Relaxed structures from a DFT study of one added water molecule (whole or as two hydroxyls) in amorphous In-Ga-Zn oxide (In:Ga:Zn = 1:4:1)

They can include metastable forms and reference structures, such as a clean host or a free molecule. Learned potentials proposed many of the starting structures, and made any amorphous part.

A periodic cell (Ga48H2In12O103Zn12), relaxed in r2SCAN:
177
Lattice="12.8 0 0 0 12.8 0 0 0 12.8" pbc="T T T"
O 8.42 0.053 0
O 1.056 9.216 0.031
O 5.299 0.072 0.189
O 7.321 4.634 0.182
O 0.042 3.941 0.282
O 4.706 3.907 0.347
Zn 11.95 5.706 0.258
O 11.03 10.81 0.329
Ga 5.273 1.972 0.541
O 8.345 9.967 0.451
O 11.704 1.312 0.633
O 9.455 3.037 0.63
O 2.601 6 0.553
In 6.867 11.466 0.602
Ga 1.191 10.866 0.858
Zn 1.577 7.623 1.129
Ga 2.615 0.827 1.22
O 10.301 5.591 1.172
Zn 8.661 1.401 1.292
O 10.79 8.422 1.319
Ga 4.235 8.81 1.411
Zn 1.363 4.593 1.462
O 7.939 6.805 1.593
Ga 9.786 10.044 1.63
O 2.645 11.831 1.646
O 6.753 2.21 1.677
O 5.119 7.226 1.702
O 5.566 10.08 1.745
In 4.226 5.369 1.819
O 0.286 6.367 1.879
O 4.068 1.639 2.026
Ga 7.1 4.096 1.958
Ga 10.079 4.019 2.065
Ga 9.658 7.162 2.099
O 1.416 1.853 2.198
O 2.577 8.877 2.218
Ga 12.402 1.739 2.298
Zn 6.802 8 2.495
O 0.343 11.175 2.523
O 7.088 12.145 2.604
O 2.614 4.399 2.921
O 8.838 8.884 2.935
O 9.984 11.396 2.944
O 11.544 3.284 2.959
O 9.316 1.265 3.12
O 8.543 4.146 3.098
O 5.696 4.572 3.07
In 5.674 0.977 3.258
Ga 1.971 11.61 3.396
Ga 12.398 6.969 3.468
Ga 6.032 10.68 3.551
O 12.014 0.597 3.727
O 10.576 6.563 3.691
Ga 11.678 11.424 3.7
O 0.189 8.645 3.871
Ga 8.46 12.518 3.917
In 2.628 2.452 3.996
O 6.095 8.878 4.048
Ga 2.089 8.71 4.182
O 4.966 12.041 4.207
O 3.267 7.314 4.44
O 2.799 10.382 4.437
Ga 10.563 1.37 4.508
Zn 12.326 4.14 4.525
Zn 2.332 5.649 4.463
O 2.184 0.283 4.558
O 4.674 2.363 4.644
Zn 8.262 2.931 4.573
Ga 8.935 9.519 4.642
O 7.255 1.201 4.66
O 0.418 5.866 4.744
O 7.678 10.939 4.811
Ga 5.252 4.249 4.867
O 0.91 2.915 5.126
O 10.678 9.996 5.103
O 12.781 11.239 5.189
Ga 9.962 6.686 5.441
O 9.694 0.031 5.518
O 10.104 2.837 5.46
O 5.944 5.919 5.544
In 5.095 7.809 5.462
O 3.472 4.48 5.58
O 8.625 7.92 5.59
Ga 12.348 9.237 5.691
O 6.785 3.581 5.877
In 3.769 11.621 5.897
Ga 0.906 12.677 5.886
O 1.289 8.708 6.123
O 9.095 5.232 6.195
O 11.475 7.457 6.193
In 6.015 1.606 6.348
O 5.302 10.272 6.418
O 11.938 4.49 6.587
Ga 7.267 5.266 6.634
Ga 7.025 11.038 6.784
Zn 10.453 11.108 6.805
Ga 0.237 2.836 6.887
Ga 12.69 6.221 6.872
O 4.338 0.531 6.999
O 12.787 0.994 6.955
O 1.981 11.687 7.042
Ga 10.077 3.761 7.107
O 8.68 10.17 7.117
O 7.269 0.028 7.171
Ga 9.003 0.674 7.213
O 3.987 8.038 7.21
Ga 2.874 4.755 7.285
O 1.733 6.217 7.341
O 6.5 7.929 7.434
Ga 8.234 8.416 7.372
Ga 2.224 8.047 7.532
O 12.029 9.994 7.608
O 8.699 2.426 7.82
O 1.715 3.417 7.9
Ga 5.237 9.183 8.085
O 10.249 12.527 8.142
Ga 0.943 10.722 8.205
O 11.544 2.664 8.313
O 5.754 2.352 8.434
O 4.33 5 8.389
H 4.84 4.17 8.483
O 7.248 5.505 8.469
O 9.325 7.614 8.585
O 6.453 10.505 8.603
Ga 4.396 1.037 8.744
O 10.072 4.84 8.682
O 12.414 7.047 8.655
O 2.076 9.391 8.809
In 11.865 0.664 9.046
Zn 5.616 6.495 9.075
In 11.146 8.652 9.067
Ga 7.427 2.312 9.274
Ga 8.809 5.988 9.377
O 0.465 11.984 9.48
O 2.91 1.649 9.648
Ga 11.351 3.973 9.61
Ga 1.475 3.173 9.743
O 4.868 8.286 9.7
O 7.767 0.603 9.91
O 0.224 4.628 9.934
Ga 6.727 11.74 9.887
O 5.035 12.615 9.945
Ga 0.433 6.445 10.188
H 12.69 10.532 10.333
O 2.141 7.088 10.428
O 12.711 9.55 10.426
O 8.387 11.047 10.549
O 0.318 1.926 10.616
O 7.667 3.472 10.67
O 2.687 3.971 10.916
O 5.411 5.675 10.945
O 10.162 8.816 10.926
In 2.271 9.181 10.939
Zn 1.607 12.773 10.903
O 10.825 0.243 10.992
Ga 9.032 12.711 11.085
Ga 3.582 2.423 11.234
O 10.682 3.37 11.183
O 8.993 5.802 11.192
Ga 5.524 8.881 11.3
O 2.841 11.184 11.285
O 5.397 2.328 11.411
O 7.217 8.177 11.422
In 3.436 5.868 11.475
Ga 8.57 9.472 11.478
O 5.866 10.726 11.5
Ga 4.416 12.01 11.61
Ga 6.075 4.103 11.666
O 12.329 6.94 11.69
Ga 9.014 4.035 11.907
Ga 12.111 2.594 12.105
O 2.821 1.082 12.232
O 3.984 8.615 12.309
In 11.747 8.903 12.304
Zn 7.74 6.628 12.504
O 0.588 12.153 12.495
Ga 11.592 12.43 12.579

A periodic cell (Ga48H2In12O103Zn12), relaxed in HSE06:
177
Lattice="12.8 0 0 0 12.8 0 0 0 12.8" pbc="T T T"
O 1.05 9.227 0.043
O 5.285 0.052 0.169
O 7.319 4.628 0.182
O 0.044 3.948 0.284
Zn 11.948 5.716 0.272
O 11.047 10.821 0.343
O 4.716 3.902 0.366
O 8.356 10.003 0.448
Ga 5.262 1.951 0.54
O 11.723 1.318 0.619
O 9.451 3.042 0.617
O 2.616 5.999 0.56
In 6.861 11.47 0.605
Ga 1.159 10.868 0.887
Zn 1.586 7.63 1.137
Ga 2.606 0.825 1.216
O 10.303 5.599 1.189
Zn 8.641 1.411 1.283
O 10.782 8.433 1.308
Ga 4.243 8.808 1.404
Zn 1.368 4.612 1.462
O 7.95 6.824 1.589
Ga 9.79 10.053 1.633
O 6.734 2.199 1.674
O 5.109 7.218 1.702
O 5.575 10.072 1.742
O 2.616 11.836 1.653
In 4.234 5.361 1.82
O 0.293 6.378 1.884
O 4.07 1.613 2.014
Ga 7.082 4.076 1.95
Ga 10.067 4.021 2.054
Ga 9.662 7.175 2.104
O 1.415 1.845 2.209
O 2.595 8.873 2.222
Ga 12.399 1.747 2.29
Zn 6.794 7.996 2.494
O 0.34 11.167 2.557
O 7.07 12.148 2.603
O 2.625 4.396 2.922
O 8.846 8.889 2.933
O 11.531 3.283 2.951
O 9.984 11.387 2.962
O 9.293 1.257 3.112
O 8.53 4.126 3.079
O 5.695 4.57 3.072
In 5.657 0.97 3.264
Ga 1.969 11.626 3.406
Ga 12.408 6.965 3.478
Ga 6.028 10.678 3.549
O 11.992 0.608 3.709
O 10.585 6.577 3.692
Ga 11.672 11.439 3.721
O 0.205 8.633 3.887
Ga 8.445 12.519 3.914
In 2.616 2.452 3.999
O 6.076 8.878 4.047
Ga 2.099 8.72 4.185
O 4.955 12.034 4.199
O 2.783 10.397 4.448
Ga 10.541 1.376 4.485
Zn 12.328 4.128 4.527
Zn 2.338 5.652 4.463
O 3.263 7.325 4.461
O 2.172 0.29 4.568
O 4.654 2.366 4.635
Zn 8.25 2.935 4.575
Ga 8.951 9.531 4.633
O 7.232 1.207 4.653
O 0.421 5.85 4.734
O 7.678 10.936 4.798
Ga 5.244 4.245 4.866
O 0.913 2.913 5.134
O 10.692 9.989 5.102
O 12.749 11.269 5.228
Ga 9.974 6.687 5.439
O 9.68 0.045 5.504
O 10.1 2.837 5.455
O 5.944 5.914 5.537
In 5.104 7.797 5.46
O 3.476 4.492 5.592
O 8.657 7.932 5.583
Ga 12.352 9.229 5.696
O 6.772 3.582 5.88
In 3.778 11.618 5.899
Ga 0.923 12.672 5.915
O 1.292 8.731 6.135
O 9.095 5.238 6.193
O 11.493 7.443 6.189
In 6.012 1.605 6.344
O 5.31 10.303 6.429
O 11.944 4.488 6.596
Ga 7.266 5.27 6.626
Ga 7.034 11.045 6.777
Zn 10.472 11.106 6.805
Ga 0.246 2.838 6.895
Ga 12.689 6.214 6.896
O 4.343 0.533 6.989
O 0.04 1.001 6.996
Ga 10.077 3.758 7.102
O 8.689 10.181 7.097
O 1.997 11.665 7.052
O 7.276 0.034 7.156
Ga 9.008 0.676 7.201
O 3.998 8.064 7.2
Ga 2.871 4.765 7.288
O 1.734 6.232 7.345
O 6.521 7.952 7.368
Ga 8.253 8.429 7.354
Ga 2.238 8.059 7.522
O 12.029 9.978 7.626
O 8.702 2.424 7.816
O 1.708 3.44 7.911
Ga 5.273 9.175 8.07
O 10.271 12.546 8.116
Ga 0.947 10.708 8.211
O 11.542 2.66 8.309
O 5.76 2.339 8.427
O 4.332 4.979 8.388
H 4.833 4.148 8.471
O 7.254 5.538 8.457
O 9.331 7.63 8.582
O 6.48 10.498 8.597
Ga 4.401 1.029 8.735
O 10.072 4.834 8.676
O 12.4 7.038 8.673
O 2.059 9.367 8.829
In 11.872 0.663 9.043
Zn 5.609 6.459 9.105
In 11.153 8.65 9.083
Ga 7.43 2.301 9.267
Ga 8.822 5.998 9.361
O 0.457 11.975 9.479
O 2.919 1.648 9.634
Ga 11.349 3.965 9.603
Ga 1.464 3.178 9.746
O 4.924 8.266 9.681
O 7.776 0.596 9.899
O 0.214 4.633 9.942
Ga 6.741 11.734 9.875
O 5.051 12.608 9.929
Ga 0.423 6.449 10.205
H 12.693 10.531 10.33
O 12.708 9.556 10.44
O 2.13 7.084 10.472
O 8.393 11.05 10.55
O 0.306 1.94 10.606
O 7.647 3.454 10.672
O 2.68 3.954 10.921
O 10.165 8.835 10.928
Zn 1.608 12.746 10.907
O 10.818 0.236 10.988
O 5.378 5.648 10.959
In 2.257 9.181 10.958
Ga 9.027 12.711 11.088
Ga 3.569 2.401 11.223
O 10.681 3.374 11.177
O 8.981 5.785 11.173
Ga 5.535 8.875 11.291
O 2.856 11.176 11.251
O 5.375 2.325 11.427
O 7.226 8.185 11.448
In 3.413 5.837 11.482
Ga 8.572 9.483 11.486
O 5.88 10.718 11.485
Ga 4.434 11.984 11.583
Ga 6.063 4.091 11.683
O 12.318 6.951 11.698
Ga 9.001 4.021 11.887
Ga 12.111 2.609 12.101
O 2.793 1.091 12.234
O 3.994 8.638 12.3
In 11.741 8.912 12.308
Zn 7.76 6.621 12.506
O 0.587 12.142 12.501
Ga 11.597 12.436 12.567
O 8.395 0.064 12.789

A periodic cell (Ga48H2In12O103Zn12), relaxed in r2SCAN:
177
Lattice="12.8 0 0 0 12.8 0 0 0 12.8" pbc="T T T"
O 8.543 0.019 0.018
O 5.489 0.119 0.244
O 7.438 4.599 0.177
O 0.013 3.916 0.348
O 4.867 3.931 0.347
Zn 11.955 5.695 0.276
O 11.083 10.765 0.284
O 2.692 5.977 0.359
O 8.476 9.912 0.376
Ga 5.375 2.022 0.529
O 11.789 1.262 0.618
O 9.575 3.004 0.62
Ga 1.748 10.709 0.551
In 7.011 11.431 0.607
Zn 1.701 7.648 0.848
Ga 2.675 0.847 1.196
O 10.31 5.602 1.208
Zn 8.726 1.393 1.29
O 10.81 8.388 1.329
Ga 4.327 8.861 1.333
Zn 1.442 4.675 1.356
O 7.885 6.848 1.526
Ga 9.85 10.024 1.639
O 2.869 11.895 1.641
O 6.835 2.22 1.695
In 4.234 5.387 1.747
O 2.558 9.233 1.652
O 0.378 6.486 1.784
O 5.732 10.021 1.753
O 4.122 1.712 1.974
Ga 7.103 4.116 1.96
O 4.983 7.28 1.974
Ga 10.099 4.012 2.071
Ga 9.606 7.167 2.093
O 1.48 1.867 2.169
Ga 12.459 1.781 2.256
O 0.479 11.163 2.398
Zn 6.762 7.993 2.537
O 7.165 12.125 2.603
O 2.626 4.447 2.909
O 8.81 8.876 2.934
O 10.109 11.35 2.94
O 11.557 3.273 2.973
O 9.355 1.234 3.126
O 8.562 4.152 3.092
O 5.691 4.595 3.061
In 5.7 0.962 3.201
Ga 2.067 11.514 3.268
Ga 12.402 6.998 3.369
Ga 11.854 11.492 3.504
Ga 6.091 10.665 3.567
O 12.097 0.627 3.689
O 10.565 6.631 3.691
O 0.133 8.655 3.941
Ga 8.499 12.494 3.932
In 2.644 2.442 3.957
O 6.127 8.873 4.146
O 4.946 12.02 4.095
O 2.796 10.282 4.402
Ga 10.619 1.331 4.491
Zn 8.278 2.889 4.531
Zn 12.369 4.13 4.508
Zn 2.329 5.626 4.514
O 3.142 7.377 4.468
O 2.198 0.15 4.564
O 7.249 1.174 4.635
O 4.655 2.36 4.623
Ga 1.911 8.707 4.602
O 0.375 5.896 4.692
Ga 8.797 9.422 4.682
O 7.681 10.946 4.822
Ga 5.218 4.271 4.859
O 0.964 2.917 5.112
O 12.618 11.192 5.183
O 10.478 9.858 5.257
Ga 9.895 6.68 5.428
O 9.715 0.006 5.503
O 10.09 2.756 5.47
In 4.99 7.848 5.522
O 5.892 5.95 5.583
O 8.459 7.81 5.634
O 3.503 4.54 5.7
Ga 12.152 9.237 5.695
O 6.773 3.57 5.803
In 3.759 11.638 5.787
Ga 0.881 12.552 5.86
O 9.097 5.172 6.144
In 6.014 1.595 6.314
O 11.354 7.417 6.311
O 1.067 8.736 6.298
O 5.313 10.347 6.392
O 11.946 4.426 6.542
Ga 7.267 5.22 6.569
Ga 12.647 6.165 6.818
Ga 7.003 11.064 6.84
Zn 10.302 11.085 6.816
O 0.061 0.946 6.937
Ga 0.316 2.793 6.886
O 4.338 0.479 6.996
O 1.913 11.485 7.046
Ga 10.099 3.744 7.072
O 7.309 0.05 7.162
Ga 9.038 0.714 7.169
O 1.667 6.217 7.238
O 3.727 8.356 7.163
O 8.561 10.071 7.171
Ga 2.941 4.831 7.447
Ga 8.002 8.346 7.407
O 6.239 7.946 7.563
Ga 2.041 7.993 7.692
O 11.853 9.989 7.68
O 8.739 2.439 7.824
O 1.734 3.436 7.934
Ga 5.012 9.395 8.123
O 10.244 12.546 8.132
H 3.02 11.208 8.197
O 11.625 2.636 8.318
Ga 0.734 10.661 8.266
O 5.838 2.271 8.391
O 7.214 5.453 8.394
O 10.1 4.832 8.647
O 9.119 7.542 8.613
Ga 4.453 1.074 8.72
O 12.376 6.939 8.662
O 6.424 10.56 8.651
O 3.971 5.335 8.825
In 10.977 8.433 8.805
O 3.659 10.783 8.832
Zn 5.543 6.454 8.931
In 11.888 0.636 9.047
O 1.491 9.165 9.04
Ga 7.472 2.297 9.271
H 4.208 11.506 9.269
Ga 8.734 5.853 9.372
O 0.521 11.995 9.497
O 2.943 1.623 9.608
Ga 11.383 3.969 9.583
Ga 1.492 3.15 9.767
O 4.698 8.458 9.761
O 7.791 0.614 9.994
O 0.246 4.605 9.994
Ga 6.788 11.755 9.95
O 4.996 12.611 9.998
Ga 0.43 6.436 10.218
O 2.144 7.031 10.401
O 8.491 11.064 10.507
O 7.745 3.507 10.621
O 0.381 1.884 10.658
O 10.456 9.019 10.75
In 2.728 9.072 10.79
Zn 1.594 12.787 10.923
O 10.935 0.215 11.016
O 5.604 5.776 10.991
O 10.712 3.337 11.148
O 2.635 3.824 11.083
In 3.53 5.719 11.14
Ga 9.139 12.707 11.095
Ga 3.665 2.346 11.177
O 9.053 5.788 11.176
Ga 5.723 8.91 11.232
O 7.413 8.212 11.254
O 5.472 2.353 11.376
Ga 8.781 9.495 11.388
O 5.962 10.78 11.523
Ga 6.169 4.138 11.636
O 12.243 6.912 11.667
O 2.971 11.023 11.678
Ga 4.467 12.086 11.771
Ga 9.076 4.02 11.919
Ga 12.123 2.575 12.104
O 3.021 0.93 12.181
O 4.278 8.505 12.297
In 11.811 8.878 12.343
Zn 7.755 6.635 12.426
O 1.081 9.168 12.352
O 0.765 12.132 12.559
Ga 11.767 12.354 12.587

A periodic cell (Ga48H2In12O103Zn12), relaxed in HSE06:
177
Lattice="12.8 0 0 0 12.8 0 0 0 12.8" pbc="T T T"
O 8.519 0.029 0.007
O 5.476 0.108 0.237
O 7.445 4.595 0.175
O 0.02 3.927 0.347
Zn 11.954 5.707 0.289
O 11.081 10.773 0.284
O 4.896 3.931 0.376
O 2.711 5.974 0.36
O 8.476 9.943 0.385
Ga 5.369 2.01 0.531
Ga 1.785 10.703 0.513
O 11.818 1.261 0.61
O 9.576 3.004 0.611
In 7.003 11.44 0.614
Zn 1.707 7.65 0.839
Ga 2.675 0.845 1.197
O 10.317 5.607 1.229
Zn 8.711 1.401 1.284
O 10.801 8.399 1.322
Ga 4.338 8.857 1.323
Zn 1.449 4.695 1.353
O 7.9 6.868 1.519
O 2.573 9.24 1.623
Ga 9.851 10.031 1.644
O 2.842 11.898 1.642
O 6.822 2.211 1.695
In 4.242 5.385 1.748
O 0.384 6.501 1.789
O 5.738 10.016 1.755
Ga 7.085 4.1 1.949
O 4.125 1.696 1.97
O 4.978 7.276 1.97
Ga 10.091 4.01 2.063
Ga 9.612 7.177 2.099
O 1.482 1.857 2.182
Ga 12.46 1.778 2.258
O 0.454 11.169 2.425
Zn 6.759 7.993 2.536
O 7.147 12.13 2.604
O 2.636 4.448 2.906
O 8.816 8.876 2.941
O 11.55 3.268 2.965
O 10.103 11.34 2.959
O 9.335 1.225 3.121
O 8.549 4.134 3.072
O 5.692 4.6 3.066
In 5.687 0.958 3.207
Ga 2.042 11.517 3.266
Ga 12.409 6.993 3.38
Ga 11.843 11.502 3.529
Ga 6.085 10.661 3.568
O 12.075 0.638 3.689
O 10.57 6.647 3.695
Ga 8.481 12.494 3.932
In 2.636 2.447 3.956
O 0.141 8.642 3.963
O 6.108 8.871 4.148
O 4.944 12.017 4.093
O 2.782 10.295 4.401
Ga 10.595 1.333 4.478
Zn 8.266 2.892 4.527
Zn 12.372 4.114 4.51
Zn 2.329 5.63 4.509
O 3.137 7.387 4.484
O 2.188 0.144 4.569
O 7.227 1.181 4.631
O 4.637 2.367 4.618
Ga 1.914 8.719 4.615
O 0.374 5.877 4.681
Ga 8.806 9.43 4.681
O 7.677 10.941 4.811
Ga 5.213 4.274 4.859
O 0.975 2.916 5.12
O 12.594 11.204 5.212
O 10.483 9.844 5.275
Ga 9.902 6.688 5.428
O 9.697 0.016 5.493
O 10.082 2.759 5.463
In 4.991 7.837 5.519
O 5.896 5.951 5.583
O 8.472 7.819 5.638
O 3.507 4.558 5.706
Ga 12.154 9.226 5.704
O 6.761 3.572 5.806
In 3.757 11.645 5.776
Ga 0.885 12.545 5.873
O 9.099 5.18 6.141
In 6.009 1.598 6.311
O 11.371 7.403 6.303
O 1.075 8.763 6.308
O 5.306 10.366 6.397
O 11.951 4.415 6.555
Ga 7.27 5.221 6.562
Ga 12.636 6.153 6.846
Ga 6.995 11.07 6.837
Zn 10.308 11.072 6.826
O 0.083 0.947 6.948
Ga 0.327 2.787 6.892
O 4.343 0.484 6.985
O 7.307 0.055 7.144
Ga 10.096 3.744 7.063
O 1.92 11.481 7.051
Ga 9.034 0.71 7.16
O 1.653 6.229 7.245
O 3.744 8.344 7.158
O 8.549 10.08 7.161
Ga 2.931 4.843 7.444
Ga 8.01 8.354 7.405
O 6.251 7.954 7.562
Ga 2.055 8.001 7.679
O 11.855 9.972 7.709
O 8.745 2.431 7.822
O 1.73 3.45 7.942
Ga 5.021 9.394 8.116
O 10.25 12.552 8.113
H 3.029 11.2 8.182
O 11.638 2.622 8.328
Ga 0.743 10.652 8.271
O 5.845 2.255 8.387
O 7.228 5.467 8.383
O 10.102 4.816 8.642
O 9.136 7.551 8.606
O 6.426 10.566 8.646
Ga 4.456 1.065 8.711
O 12.359 6.94 8.682
O 3.956 5.354 8.816
In 10.982 8.44 8.844
O 3.668 10.784 8.816
Zn 5.545 6.441 8.926
In 11.881 0.627 9.039
O 1.517 9.162 9.038
Ga 7.476 2.282 9.266
H 4.212 11.5 9.252
Ga 8.75 5.859 9.354
O 0.515 12 9.482
O 2.95 1.624 9.597
Ga 11.383 3.954 9.581
Ga 1.487 3.163 9.77
O 4.703 8.473 9.761
Ga 6.795 11.75 9.95
O 7.799 0.601 9.983
O 0.237 4.609 9.996
O 4.998 12.607 9.991
Ga 0.422 6.439 10.232
O 2.137 7.024 10.429
O 8.497 11.061 10.508
O 7.732 3.478 10.629
O 0.389 1.895 10.666
O 10.457 9.02 10.774
In 2.741 9.056 10.79
Zn 1.569 0.017 10.915
O 10.932 0.206 11.012
O 5.582 5.749 10.984
O 10.718 3.335 11.149
O 2.646 3.82 11.073
In 3.523 5.71 11.137
Ga 9.138 12.701 11.099
Ga 3.656 2.332 11.168
O 9.045 5.766 11.157
Ga 5.733 8.917 11.227
O 7.42 8.223 11.273
O 5.452 2.357 11.396
Ga 8.782 9.506 11.407
O 5.974 10.783 11.519
Ga 6.167 4.132 11.648
O 12.242 6.926 11.677
O 2.991 11.002 11.679
Ga 4.474 12.077 11.756
Ga 9.069 4.002 11.902
Ga 12.13 2.588 12.109
O 3.008 0.932 12.182
O 4.295 8.508 12.29
O 1.081 9.166 12.34
Zn 7.78 6.63 12.425
In 11.816 8.89 12.357
O 0.766 12.104 12.538
Ga 11.776 12.351 12.581
